Relaxed crystal structures

RbGeCl3 (P21/m), relaxed in r2SCAN+rVV10:
{"group": "P2_1/m", "cell": {"a": 5.76, "b": 6.874, "c": 8.337, "beta": 116.45}, "sites": [["Rb", "2e", 0.3873, 0.25, 0.7102], ["Ge", "2e", 0.0428, 0.25, 0.1193], ["Cl", "2e", 0.4566, 0.25, 0.1327], ["Cl", "4f", 0.1335, 0.0022, 0.326]]}

RbSnCl3 (Pnma), relaxed in r2SCAN+rVV10:
{"group": "Pnma", "cell": {"a": 7.919, "b": 10.814, "c": 7.328}, "sites": [["Rb", "4c", 0.0781, 0.25, 0.9717], ["Sn", "4b", 0, 0, 0.5], ["Cl", "4c", 0.4782, 0.25, 0.0934], ["Cl", "8d", 0.304, 0.0473, 0.6874]]}

RbCdCl3 (Pnma), relaxed in r2SCAN+rVV10:
{"group": "Pnma", "cell": {"a": 8.884, "b": 4.013, "c": 14.906}, "sites": [["Rb", "4c", 0.4252, 0.25, 0.8265], ["Cd", "4c", 0.1658, 0.25, 0.0569], ["Cl", "4c", 0.2877, 0.25, 0.2093], ["Cl", "4c", 0.1691, 0.25, 0.4959], ["Cl", "4c", 0.0267, 0.25, 0.8989]]}

CdInCl3 (Pnma), relaxed in r2SCAN+rVV10:
{"group": "Pnma", "cell": {"a": 8.948, "b": 3.907, "c": 14.714}, "sites": [["In", "4c", 0.4477, 0.25, 0.8223], ["Cd", "4c", 0.1682, 0.25, 0.0558], ["Cl", "4c", 0.2897, 0.25, 0.2128], ["Cl", "4c", 0.1652, 0.25, 0.4957], ["Cl", "4c", 0.0229, 0.25, 0.8967]]}
